Relaxed structures: Pnma Ir3Si4(100) on Pnma SrHfO3(010)

3 cells of Ir3Si4(100) on 2 of SrHfO3(010), with [001] along [001]; the film is strained by +4.4% and −0.5% in the plane and −1.1% along its normal. The learned potential PET-MAD placed the film on the substrate, for up to three pairs of terminations. DFT then relaxed up to 6 Å on each side of the interface, with the rest of the substrate held and the rest of the film rigid, and the same atoms of each slab alone.

The interface (20 Hf, 36 Ir, 60 O, 48 Si and 20 Sr atoms), relaxed in r2SCAN+rVV10:
184
Lattice="5.7614 0 0 0 11.558 0 0 0 51.2" pbc="T T F"
O 4.234 1.351 6.669
O 4.414 4.239 6.662
O 4.234 7.13 6.669
O 4.414 10.018 6.662
Hf 5.706 0.008 6.918
Hf 2.937 2.899 6.918
Hf 5.706 5.787 6.918
Hf 2.937 8.678 6.918
O 1.383 1.493 7.099
O 1.503 4.384 7.1
O 1.383 7.272 7.099
O 1.503 10.163 7.1
Sr 2.836 0.076 8.731
Sr 0.044 2.965 8.728
Sr 2.836 5.855 8.731
Sr 0.044 8.744 8.728
O 3.25 2.837 8.857
O 5.396 5.722 8.856
O 3.25 8.616 8.857
O 5.396 11.501 8.856
O 1.238 1.646 10.598
O 1.643 4.537 10.601
O 1.238 7.425 10.598
O 1.643 10.316 10.601
Hf 2.87 2.878 10.903
Hf 0.008 5.767 10.903
Hf 2.87 8.657 10.903
Hf 0.008 11.546 10.903
O 4.139 1.263 11.181
O 4.503 4.152 11.181
O 4.139 7.042 11.181
O 4.503 9.931 11.181
O 0.393 0.079 12.926
Sr 5.731 2.748 12.926
O 2.488 2.969 12.926
Sr 2.91 5.638 12.926
O 0.393 5.858 12.926
Sr 5.731 8.527 12.926
O 2.488 8.748 12.926
Sr 2.91 11.417 12.926
O 4.139 1.263 14.672
O 4.503 4.152 14.672
O 4.139 7.042 14.672
O 4.503 9.931 14.672
Hf 0 0 14.963
Hf 2.881 2.889 14.963
Hf 0 5.779 14.963
Hf 2.881 8.668 14.963
O 1.258 1.627 15.254
O 1.622 4.516 15.254
O 1.258 7.406 15.254
O 1.622 10.295 15.254
Sr 2.851 0.141 16.999
O 3.273 2.81 16.999
Sr 0.03 3.031 16.999
O 5.369 5.7 16.999
Sr 2.851 5.92 16.999
O 3.273 8.589 16.999
Sr 0.03 8.81 16.999
O 5.369 11.479 16.999
O 1.258 1.627 18.745
O 1.622 4.516 18.745
O 1.258 7.406 18.745
O 1.622 10.295 18.745
Hf 0 0 19.036
Hf 2.881 2.889 19.036
Hf 0 5.779 19.036
Hf 2.881 8.668 19.036
O 4.139 1.263 19.327
O 4.503 4.152 19.327
O 4.139 7.042 19.327
O 4.503 9.931 19.327
Sr 2.874 5.618 21.041
O 0.381 5.857 21.008
O 0.388 0.106 21.124
O 2.51 2.826 21.1
Sr 5.726 2.775 21.122
Sr 5.742 8.523 21.051
O 2.502 8.853 21.072
Sr 2.922 11.466 21.094
O 4.119 7.068 22.747
O 4.372 4.225 22.807
O 4.194 1.298 22.933
O 4.565 9.882 22.864
Hf 5.727 5.785 23.028
Hf 2.86 2.837 23.147
O 1.495 4.417 23.141
O 1.283 7.387 23.145
Hf 2.88 8.71 23.083
Hf 0.015 11.534 23.179
O 1.689 10.318 23.477
O 1.3 1.582 23.617
Sr 2.85 5.816 24.703
O 5.536 5.854 25.027
Sr 0.108 8.477 25.073
Sr 0.2 3.34 25.245
O 3.032 3.342 25.239
O 2.995 8.29 25.203
O 5.461 11.294 25.2
Sr 2.569 0.101 25.544
Si 3.2 7.861 26.898
Si 5.285 11.396 26.876
Si 3.329 3.737 26.953
Ir 4.681 5.893 27.207
Ir 4.856 1.982 27.613
Ir 4.917 9.278 27.676
Ir 1.405 3.901 28.406
Ir 1.382 7.713 28.409
Ir 1.203 11.553 28.543
Si 2.765 1.838 28.633
Si 2.896 5.819 28.695
Si 2.817 9.741 28.676
Si 5.534 5.802 29.417
Si 5.755 1.977 29.718
Si 5.731 9.658 29.797
Si 2.546 0.02 30.536
Si 2.534 3.886 30.455
Si 2.53 7.708 30.463
Ir 3.736 1.966 31.029
Ir 0.255 3.929 31.135
Ir 3.754 5.79 31.067
Ir 0.251 7.669 31.141
Ir 3.725 9.636 31.072
Ir 0.258 0.042 31.221
Si 1.501 2 32.135
Si 1.532 5.798 32.106
Si 1.484 9.618 32.144
Si 4.357 0.023 32.921
Si 4.357 3.876 32.921
Si 4.357 7.728 32.921
Ir 0.88 0.06 33.941
Ir 3.137 1.929 33.903
Ir 0.88 3.913 33.941
Ir 3.137 5.781 33.903
Ir 0.88 7.765 33.941
Ir 3.137 9.634 33.903
Si 5.428 1.982 34.492
Si 5.428 5.834 34.492
Si 5.428 9.687 34.492
Si 2.724 0.024 35.482
Si 2.724 3.876 35.482
Si 2.724 7.729 35.482
Si 0.081 0.029 36.272
Si 0.081 3.882 36.272
Si 0.081 7.735 36.272
Ir 4.283 1.957 36.593
Ir 4.283 5.809 36.593
Ir 4.283 9.662 36.593
Ir 2.019 0.024 37.78
Ir 2.019 3.876 37.78
Ir 2.019 7.729 37.78
Si 0.455 1.947 38.103
Si 0.455 5.8 38.103
Si 0.455 9.652 38.103
Si 3.568 1.935 38.893
Si 3.568 5.788 38.893
Si 3.568 9.641 38.893
Si 0.879 0.014 39.886
Si 0.879 3.866 39.886
Si 0.879 7.719 39.886
Ir 3.184 0.009 40.421
Ir 5.434 1.938 40.447
Ir 3.184 3.862 40.421
Ir 5.434 5.791 40.447
Ir 3.184 7.714 40.421
Ir 5.434 9.644 40.447
Si 1.952 1.94 41.457
Si 1.952 5.793 41.457
Si 1.952 9.646 41.457
Si 4.783 0.019 42.257
Si 4.783 3.872 42.257
Si 4.783 7.725 42.257
Ir 2.481 0.026 43.159
Ir 2.481 3.879 43.159
Ir 2.481 7.732 43.159
Ir 0.225 1.949 43.271
Ir 0.225 5.801 43.271
Ir 0.225 9.654 43.271
Si 3.665 1.948 43.771
Si 3.665 5.801 43.771
Si 3.665 9.653 43.771
Si 0.669 0.019 44.633
Si 0.669 3.872 44.633
Si 0.669 7.725 44.633

The strained slab of Pnma Ir3Si4(100) alone (36 Ir and 48 Si atoms), relaxed in r2SCAN+rVV10:
84
Lattice="5.7614 0 0 0 11.558 0 0 0 30.72" pbc="T T F"
Si 3.689 3.821 6.572
Si 3.688 7.674 6.572
Si 3.688 11.526 6.572
Ir 4.992 1.894 6.862
Ir 4.993 5.748 6.862
Ir 4.992 9.6 6.862
Ir 1.704 3.82 7.942
Ir 1.704 7.673 7.942
Ir 1.703 11.526 7.942
Si 3.113 1.894 8.248
Si 3.113 5.747 8.248
Si 3.112 9.6 8.248
Si 0.041 1.894 9.026
Si 0.042 5.747 9.026
Si 0.041 9.599 9.026
Si 2.694 3.82 10.028
Si 2.694 7.672 10.028
Si 2.694 11.525 10.028
Ir 3.906 1.893 10.572
Ir 0.404 3.817 10.614
Ir 3.906 5.746 10.572
Ir 0.404 7.67 10.614
Ir 3.906 9.599 10.572
Ir 0.404 11.522 10.614
Si 1.635 1.889 11.594
Si 1.635 5.742 11.594
Si 1.635 9.595 11.594
Si 4.513 3.814 12.393
Si 4.513 7.666 12.393
Si 4.513 11.519 12.393
Ir 3.292 1.867 13.374
Ir 1.036 3.851 13.412
Ir 3.292 5.719 13.374
Ir 1.036 7.703 13.412
Ir 3.292 9.572 13.374
Ir 1.036 11.556 13.412
Si 5.584 1.919 13.963
Si 5.584 5.772 13.963
Si 5.584 9.625 13.963
Si 2.879 3.814 14.953
Si 2.879 7.667 14.953
Si 2.879 11.52 14.953
Si 0.237 3.82 15.743
Si 0.237 7.673 15.743
Si 0.237 11.525 15.743
Ir 4.438 1.894 16.064
Ir 4.438 5.747 16.064
Ir 4.438 9.6 16.064
Ir 2.174 3.814 17.251
Ir 2.174 7.667 17.251
Ir 2.174 11.52 17.251
Si 0.61 1.885 17.574
Si 0.61 5.737 17.574
Si 0.61 9.59 17.574
Si 3.724 1.873 18.365
Si 3.724 5.726 18.365
Si 3.724 9.579 18.365
Si 1.034 3.804 19.357
Si 1.034 7.657 19.357
Si 1.034 11.51 19.357
Ir 5.59 1.876 19.918
Ir 3.339 3.799 19.893
Ir 5.59 5.729 19.918
Ir 3.339 7.652 19.893
Ir 5.59 9.582 19.918
Ir 3.339 11.505 19.893
Si 2.107 1.878 20.928
Si 2.107 5.731 20.928
Si 2.107 9.584 20.928
Si 4.938 3.81 21.729
Si 4.938 7.662 21.729
Si 4.938 11.515 21.729
Ir 2.636 3.817 22.63
Ir 2.636 7.67 22.63
Ir 2.636 11.522 22.63
Ir 0.38 1.887 22.743
Ir 0.38 5.739 22.743
Ir 0.38 9.592 22.743
Si 3.82 1.886 23.242
Si 3.82 5.739 23.242
Si 3.82 9.591 23.242
Si 0.824 3.81 24.105
Si 0.824 7.663 24.105
Si 0.824 11.515 24.105

The interface (20 Hf, 36 Ir, 60 O, 48 Si and 20 Sr atoms), relaxed in r2SCAN+rVV10:
184
Lattice="5.7614 0 0 0 11.558 0 0 0 51.2" pbc="T T F"
O 3.241 2.734 6.762
O 5.402 5.622 6.762
O 3.241 8.513 6.762
O 5.402 11.401 6.762
Sr 2.999 0.218 6.902
Sr 5.648 3.11 6.906
Sr 2.999 5.997 6.902
Sr 5.648 8.889 6.906
O 1.177 1.712 8.524
O 1.706 4.602 8.525
O 1.177 7.491 8.524
O 1.706 10.381 8.525
Hf 0.015 0.022 8.758
Hf 2.866 2.91 8.758
Hf 0.015 5.801 8.758
Hf 2.866 8.689 8.758
O 4.068 1.192 9.045
O 4.577 4.08 9.046
O 4.068 6.971 9.045
O 4.577 9.859 9.046
O 0.386 0.096 10.841
O 2.497 2.986 10.841
O 0.386 5.875 10.841
O 2.497 8.765 10.841
Sr 5.743 2.741 10.858
Sr 2.902 5.629 10.856
Sr 5.743 8.52 10.858
Sr 2.902 11.408 10.856
O 4.139 1.263 12.581
O 4.503 4.152 12.581
O 4.139 7.042 12.581
O 4.503 9.931 12.581
Hf 0 0 12.872
Hf 2.881 2.889 12.872
Hf 0 5.779 12.872
Hf 2.881 8.668 12.872
O 1.258 1.627 13.163
O 1.622 4.516 13.163
O 1.258 7.406 13.163
O 1.622 10.295 13.163
Sr 2.851 0.141 14.909
O 3.273 2.81 14.909
Sr 0.03 3.031 14.909
O 5.369 5.7 14.909
Sr 2.851 5.92 14.909
O 3.273 8.589 14.909
Sr 0.03 8.81 14.909
O 5.369 11.479 14.909
O 1.258 1.627 16.654
O 1.622 4.516 16.654
O 1.258 7.406 16.654
O 1.622 10.295 16.654
Hf 0 0 16.945
Hf 2.881 2.889 16.945
Hf 0 5.779 16.945
Hf 2.881 8.668 16.945
O 4.139 1.263 17.237
O 4.503 4.152 17.237
O 4.139 7.042 17.237
O 4.503 9.931 17.237
O 0.393 0.079 18.982
Sr 5.731 2.748 18.982
O 2.488 2.969 18.982
Sr 2.91 5.638 18.982
O 0.393 5.858 18.982
Sr 5.731 8.527 18.982
O 2.488 8.748 18.982
Sr 2.91 11.417 18.982
O 4.502 4.169 20.677
O 4.49 9.912 20.698
O 4.164 1.267 20.808
O 4.134 7.033 20.787
Hf 2.873 2.885 21.014
Hf 0.008 5.764 21.017
Hf 2.873 8.659 21.012
Hf 0.021 11.521 21.019
O 1.603 4.52 21.229
O 1.647 10.271 21.223
O 1.286 1.595 21.3
O 1.262 7.397 21.346
Sr 5.744 3.005 22.963
O 3.267 3.144 22.993
Sr 2.905 5.85 22.986
O 5.437 11.239 23.008
Sr 2.917 11.54 23.011
O 5.378 5.639 23.124
Sr 5.759 8.739 23.108
O 3.26 8.683 23.157
O 1.411 1.531 24.413
O 1.719 4.455 24.642
O 4.184 1.281 24.652
O 1.418 7.251 24.674
O 1.458 10.171 24.752
Hf 0.066 0.184 24.983
Hf 2.883 2.788 24.972
Hf 0.246 5.677 25.096
Hf 2.718 8.713 25.121
O 4.826 3.732 25.292
O 4.309 7.095 25.387
O 4.322 10.157 25.455
Si 5.459 3.157 26.761
Si 4.37 6.984 27.09
Si 4.333 10.623 27.096
Ir 5.55 1.029 27.771
Ir 1.913 3.085 27.833
Ir 2.065 6.964 27.92
Ir 2.056 10.713 27.921
Ir 5.627 5.145 27.953
Si 3.219 1.216 28.064
Ir 5.702 8.829 28.082
Si 3.257 4.923 28.171
Si 3.286 8.83 28.406
Si 0.088 3.057 29.428
Si 0.142 10.822 29.448
Si 0.157 6.946 29.517
Si 2.843 3.067 30.118
Si 2.858 6.891 30.211
Si 2.846 10.812 30.188
Ir 4.361 1.157 30.48
Ir 4.36 4.988 30.516
Ir 4.346 8.854 30.572
Ir 0.907 3.064 31.679
Ir 0.886 6.924 31.722
Ir 0.887 10.794 31.696
Si 2.459 1.162 32.012
Si 2.455 4.978 32.023
Si 2.431 8.863 32.034
Si 5.074 1.132 32.816
Si 5.074 4.985 32.816
Si 5.074 8.838 32.816
Si 2.017 3.083 33.804
Si 2.017 6.935 33.804
Si 2.017 10.788 33.804
Ir 3.229 1.164 34.356
Ir 5.491 3.041 34.397
Ir 3.229 5.016 34.356
Ir 5.491 6.894 34.397
Ir 3.229 8.869 34.356
Ir 5.491 10.746 34.397
Si 0.945 1.127 35.376
Si 0.945 4.98 35.376
Si 0.945 8.833 35.376
Si 3.824 3.047 36.172
Si 3.824 6.9 36.172
Si 3.824 10.753 36.172
Ir 2.604 1.101 37.154
Ir 0.347 3.084 37.191
Ir 2.604 4.953 37.154
Ir 0.347 6.937 37.191
Ir 2.604 8.806 37.154
Ir 0.347 10.79 37.191
Si 4.895 1.153 37.742
Si 4.895 5.006 37.742
Si 4.895 8.858 37.742
Si 2.191 3.048 38.732
Si 2.191 6.901 38.732
Si 2.191 10.753 38.732
Si 5.309 3.054 39.523
Si 5.309 6.906 39.523
Si 5.309 10.759 39.523
Ir 3.75 1.126 39.84
Ir 3.75 4.979 39.84
Ir 3.75 8.831 39.84
Ir 1.442 3.048 41.023
Ir 1.442 6.901 41.023
Ir 1.442 10.753 41.023
Si 5.701 1.123 41.375
Si 5.701 4.975 41.375
Si 5.701 8.828 41.375
Si 3.046 1.117 42.106
Si 3.046 4.97 42.106
Si 3.046 8.822 42.106
Si 0.328 3.047 43.258
Si 0.328 6.899 43.258
Si 0.328 10.752 43.258
Ir 2.688 3.047 43.594
Ir 2.688 6.9 43.594
Ir 2.688 10.752 43.594
Ir 4.902 1.119 43.652
Ir 4.902 4.972 43.652
Ir 4.902 8.825 43.652
Si 1.565 1.12 44.44
Si 1.565 4.973 44.44
Si 1.565 8.825 44.44

The strained slab of Pnma Ir3Si4(100) alone (36 Ir and 48 Si atoms), relaxed in r2SCAN+rVV10:
84
Lattice="5.7614 0 0 0 11.558 0 0 0 30.72" pbc="T T F"
Si 5.542 3.029 6.561
Si 4.453 10.699 6.849
Si 4.453 6.917 6.85
Ir 5.648 1.001 7.672
Ir 1.97 3.029 7.705
Ir 5.647 5.056 7.672
Ir 2.142 6.855 7.673
Ir 5.65 8.808 7.675
Ir 2.142 10.761 7.673
Si 3.328 1.2 7.952
Si 3.327 4.858 7.952
Si 3.286 8.808 8.057
Si 0.159 3.029 9.206
Si 0.255 6.914 9.188
Si 0.255 10.701 9.189
Si 2.905 3.029 9.912
Si 2.93 6.858 9.925
Si 2.931 10.757 9.925
Ir 4.447 1.107 10.257
Ir 4.447 4.947 10.257
Ir 4.436 8.806 10.262
Ir 0.972 3.03 11.43
Ir 0.964 6.889 11.437
Ir 0.964 10.728 11.437
Si 2.523 1.107 11.756
Si 2.523 4.957 11.756
Si 2.517 8.81 11.757
Si 5.145 1.089 12.552
Si 5.145 4.941 12.552
Si 5.145 8.794 12.552
Si 2.087 3.039 13.539
Si 2.087 6.892 13.539
Si 2.087 10.744 13.539
Ir 3.299 1.12 14.091
Ir 5.562 2.998 14.133
Ir 3.299 4.973 14.091
Ir 5.562 6.85 14.133
Ir 3.299 8.825 14.091
Ir 5.562 10.703 14.133
Si 1.016 1.084 15.112
Si 1.016 4.936 15.112
Si 1.016 8.789 15.112
Si 3.895 3.004 15.907
Si 3.895 6.857 15.907
Si 3.895 10.709 15.907
Ir 2.675 1.057 16.889
Ir 0.418 3.041 16.927
Ir 2.675 4.91 16.889
Ir 0.418 6.894 16.927
Ir 2.675 8.762 16.889
Ir 0.418 10.746 16.927
Si 4.966 1.11 17.478
Si 4.966 4.962 17.478
Si 4.966 8.815 17.478
Si 2.261 3.005 18.468
Si 2.261 6.857 18.468
Si 2.261 10.71 18.468
Si 5.38 3.01 19.258
Si 5.38 6.863 19.258
Si 5.38 10.716 19.258
Ir 3.821 1.083 19.576
Ir 3.821 4.935 19.576
Ir 3.821 8.788 19.576
Ir 1.513 3.005 20.759
Ir 1.513 6.857 20.759
Ir 1.513 10.71 20.759
Si 0.01 1.079 21.11
Si 0.01 4.932 21.11
Si 0.01 8.784 21.11
Si 3.117 1.074 21.841
Si 3.117 4.926 21.841
Si 3.117 8.779 21.841
Si 0.399 3.003 22.994
Si 0.399 6.856 22.994
Si 0.399 10.709 22.994
Ir 2.759 3.004 23.329
Ir 2.759 6.856 23.329
Ir 2.759 10.709 23.329
Ir 4.973 1.076 23.387
Ir 4.973 4.929 23.387
Ir 4.973 8.781 23.387
Si 1.636 1.077 24.175
Si 1.636 4.929 24.175
Si 1.636 8.782 24.175

The interface (20 Hf, 36 Ir, 60 O, 48 Si and 20 Sr atoms), relaxed in r2SCAN+rVV10:
184
Lattice="5.7614 0 0 0 11.558 0 0 0 51.2" pbc="T T F"
O 4.234 1.351 6.716
O 4.414 4.239 6.709
O 4.234 7.13 6.716
O 4.414 10.018 6.709
Hf 5.706 0.008 6.965
Hf 2.937 2.899 6.966
Hf 5.706 5.787 6.965
Hf 2.937 8.678 6.966
O 1.383 1.493 7.147
O 1.503 4.384 7.147
O 1.383 7.272 7.147
O 1.503 10.163 7.147
Sr 2.836 0.076 8.779
Sr 0.044 2.965 8.776
Sr 2.836 5.855 8.779
Sr 0.044 8.744 8.776
O 3.25 2.837 8.905
O 5.396 5.722 8.904
O 3.25 8.616 8.905
O 5.396 11.501 8.904
O 1.238 1.646 10.645
O 1.643 4.537 10.648
O 1.238 7.425 10.645
O 1.643 10.316 10.648
Hf 2.87 2.878 10.95
Hf 0.008 5.767 10.951
Hf 2.87 8.657 10.95
Hf 0.008 11.546 10.951
O 4.139 1.263 11.229
O 4.503 4.152 11.229
O 4.139 7.042 11.229
O 4.503 9.931 11.229
O 0.393 0.079 12.974
Sr 5.731 2.748 12.974
O 2.488 2.969 12.974
Sr 2.91 5.638 12.974
O 0.393 5.858 12.974
Sr 5.731 8.527 12.974
O 2.488 8.748 12.974
Sr 2.91 11.417 12.974
O 4.139 1.263 14.719
O 4.503 4.152 14.719
O 4.139 7.042 14.719
O 4.503 9.931 14.719
Hf 0 0 15.011
Hf 2.881 2.889 15.011
Hf 0 5.779 15.011
Hf 2.881 8.668 15.011
O 1.258 1.627 15.302
O 1.622 4.516 15.302
O 1.258 7.406 15.302
O 1.622 10.295 15.302
Sr 2.851 0.141 17.047
O 3.273 2.81 17.047
Sr 0.03 3.031 17.047
O 5.369 5.7 17.047
Sr 2.851 5.92 17.047
O 3.273 8.589 17.047
Sr 0.03 8.81 17.047
O 5.369 11.479 17.047
O 1.258 1.627 18.792
O 1.622 4.516 18.792
O 1.258 7.406 18.792
O 1.622 10.295 18.792
Hf 0 0 19.084
Hf 2.881 2.889 19.084
Hf 0 5.779 19.084
Hf 2.881 8.668 19.084
O 4.139 1.263 19.375
O 4.503 4.152 19.375
O 4.139 7.042 19.375
O 4.503 9.931 19.375
O 0.425 0.094 21.146
Sr 5.731 2.791 21.131
O 2.489 2.856 21.13
Sr 2.885 5.631 21.1
O 0.407 5.861 21.064
Sr 5.74 8.491 21.094
O 2.484 8.824 21.137
Sr 2.938 11.438 21.116
O 4.41 4.205 22.805
O 4.141 7.066 22.767
O 4.532 9.907 22.822
O 4.218 1.321 22.887
Hf 2.88 2.869 23.145
Hf 5.735 5.793 23.126
O 1.536 4.425 23.249
Hf 2.902 8.673 23.155
Hf 0.004 11.527 23.161
O 1.306 7.383 23.309
O 1.33 1.555 23.632
O 1.638 10.262 23.624
Sr 2.853 5.791 24.922
O 5.48 5.739 25.082
O 5.183 11.366 25.124
Sr 0.085 3.21 25.175
Sr 0.103 8.625 25.165
O 3.205 3.244 25.264
O 3.294 8.233 25.265
Sr 2.607 0.234 25.424
Si 5.165 11.486 26.798
Si 3.397 3.586 26.994
Si 3.445 7.897 26.991
Ir 4.673 5.721 27.711
Ir 4.76 1.917 27.978
Ir 1.229 3.795 28.1
Ir 1.241 7.673 28.076
Ir 4.787 9.53 28.052
Ir 1.196 11.515 28.245
Si 2.451 5.733 28.337
Si 2.471 1.828 28.488
Si 2.477 9.646 28.453
Si 5.094 3.854 29.536
Si 5.119 7.576 29.535
Si 4.994 11.512 29.619
Si 2.127 3.824 30.324
Si 2.119 7.641 30.312
Si 2.208 11.502 30.421
Ir 3.692 5.732 30.591
Ir 3.707 1.915 30.658
Ir 3.689 9.537 30.668
Ir 0.186 3.827 31.801
Ir 0.182 7.615 31.802
Ir 0.21 11.506 31.81
Si 1.737 1.892 32.144
Si 1.739 5.724 32.138
Si 1.731 9.552 32.146
Si 4.353 1.889 32.933
Si 4.353 5.742 32.933
Si 4.353 9.595 32.933
Si 1.295 3.792 33.92
Si 1.295 7.644 33.92
Si 1.295 11.497 33.92
Ir 2.507 1.858 34.472
Ir 4.769 3.833 34.514
Ir 2.507 5.71 34.472
Ir 4.769 7.686 34.514
Ir 2.507 9.563 34.472
Ir 4.769 11.539 34.514
Si 0.223 1.894 35.493
Si 0.223 5.747 35.493
Si 0.223 9.6 35.493
Si 3.102 3.827 36.288
Si 3.102 7.679 36.288
Si 3.102 11.532 36.288
Ir 1.882 1.921 37.27
Ir 5.387 3.79 37.308
Ir 1.882 5.774 37.27
Ir 5.387 7.642 37.308
Ir 1.882 9.626 37.27
Ir 5.387 11.495 37.308
Si 4.173 1.868 37.859
Si 4.173 5.721 37.859
Si 4.173 9.574 37.859
Si 1.469 3.826 38.849
Si 1.469 7.679 38.849
Si 1.469 11.531 38.849
Si 4.588 3.821 39.639
Si 4.588 7.673 39.639
Si 4.588 11.526 39.639
Ir 3.028 1.896 39.957
Ir 3.028 5.748 39.957
Ir 3.028 9.601 39.957
Ir 0.721 3.826 41.14
Ir 0.721 7.679 41.14
Ir 0.721 11.531 41.14
Si 4.979 1.899 41.492
Si 4.979 5.752 41.492
Si 4.979 9.604 41.492
Si 2.324 1.905 42.222
Si 2.324 5.757 42.222
Si 2.324 9.61 42.222
Si 5.368 3.828 43.375
Si 5.368 7.68 43.375
Si 5.368 11.533 43.375
Ir 1.967 3.827 43.711
Ir 1.967 7.68 43.711
Ir 1.967 11.533 43.711
Ir 4.181 1.902 43.769
Ir 4.181 5.755 43.769
Ir 4.181 9.607 43.769
Si 0.844 1.901 44.556
Si 0.844 5.754 44.556
Si 0.844 9.607 44.556
